Relaxed crystal structures

SnGe4Te4Se (R3m), relaxed in vdW-DF-cx:
{"group": "R3m", "cell": {"a": 4.189, "c": 52.685}, "sites": [["Sn", "3a", 0, 0, 0], ["Ge", "3a", 0, 0, 0.1959], ["Ge", "3a", 0, 0, 0.3963], ["Ge", "3a", 0, 0, 0.5956], ["Ge", "3a", 0, 0, 0.7962], ["Te", "3a", 0, 0, 0.0919], ["Te", "3a", 0, 0, 0.291], ["Te", "3a", 0, 0, 0.4918], ["Te", "3a", 0, 0, 0.8914], ["Se", "3a", 0, 0, 0.6952]]}

SnGe4Te4S (R3m), relaxed in vdW-DF-cx:
{"group": "R3m", "cell": {"a": 4.162, "c": 52.202}, "sites": [["Sn", "3a", 0, 0, 0], ["Ge", "3a", 0, 0, 0.1939], ["Ge", "3a", 0, 0, 0.3921], ["Ge", "3a", 0, 0, 0.5946], ["Ge", "3a", 0, 0, 0.7931], ["Te", "3a", 0, 0, 0.0881], ["Te", "3a", 0, 0, 0.2904], ["Te", "3a", 0, 0, 0.4891], ["Te", "3a", 0, 0, 0.8898], ["S", "3a", 0, 0, 0.6923]]}

PbSi4Te4Se (R3m), relaxed in vdW-DF-cx:
{"group": "R3m", "cell": {"a": 4.104, "c": 52.138}, "sites": [["Pb", "3a", 0, 0, 0], ["Si", "3a", 0, 0, 0.1935], ["Si", "3a", 0, 0, 0.3977], ["Si", "3a", 0, 0, 0.5911], ["Si", "3a", 0, 0, 0.7957], ["Te", "3a", 0, 0, 0.0931], ["Te", "3a", 0, 0, 0.2858], ["Te", "3a", 0, 0, 0.4909], ["Te", "3a", 0, 0, 0.8886], ["Se", "3a", 0, 0, 0.6992]]}

PbGe4Te4Se (R3m), relaxed in vdW-DF-cx:
{"group": "R3m", "cell": {"a": 4.209, "c": 53.01}, "sites": [["Pb", "3a", 0, 0, 0], ["Ge", "3a", 0, 0, 0.1949], ["Ge", "3a", 0, 0, 0.3969], ["Ge", "3a", 0, 0, 0.5936], ["Ge", "3a", 0, 0, 0.796], ["Te", "3a", 0, 0, 0.0926], ["Te", "3a", 0, 0, 0.2889], ["Te", "3a", 0, 0, 0.4916], ["Te", "3a", 0, 0, 0.8904], ["Se", "3a", 0, 0, 0.6973]]}

SnSi4Te4Se (R3m), relaxed in vdW-DF-cx:
{"group": "R3m", "cell": {"a": 4.089, "c": 51.64}, "sites": [["Sn", "3a", 0, 0, 0], ["Si", "3a", 0, 0, 0.1946], ["Si", "3a", 0, 0, 0.3971], ["Si", "3a", 0, 0, 0.5931], ["Si", "3a", 0, 0, 0.796], ["Te", "3a", 0, 0, 0.0925], ["Te", "3a", 0, 0, 0.2882], ["Te", "3a", 0, 0, 0.4914], ["Te", "3a", 0, 0, 0.8899], ["Se", "3a", 0, 0, 0.6971]]}

Sn5Te4Se (R-3m), relaxed in vdW-DF-cx:
{"group": "R-3m", "cell": {"a": 4.419, "c": 54.021}, "sites": [["Sn", "3a", 0, 0, 0], ["Sn", "6c", 0, 0, 0.1963], ["Sn", "6c", 0, 0, 0.4018], ["Te", "6c", 0, 0, 0.1027], ["Te", "6c", 0, 0, 0.2991], ["Se", "3b", 0, 0, 0.5]]}

Pb5Te4Se (R-3m), relaxed in vdW-DF-cx:
{"group": "R-3m", "cell": {"a": 4.523, "c": 55.381}, "sites": [["Pb", "3a", 0, 0, 0], ["Pb", "6c", 0, 0, 0.1965], ["Pb", "6c", 0, 0, 0.4017], ["Te", "6c", 0, 0, 0.1025], ["Te", "6c", 0, 0, 0.2992], ["Se", "3b", 0, 0, 0.5]]}

PbTe (Fm-3m), relaxed in vdW-DF-cx:
{"group": "Fm-3m", "cell": {"a": 6.465}, "sites": [["Pb", "4a", 0, 0, 0], ["Te", "4b", 0.5, 0.5, 0.5]]}
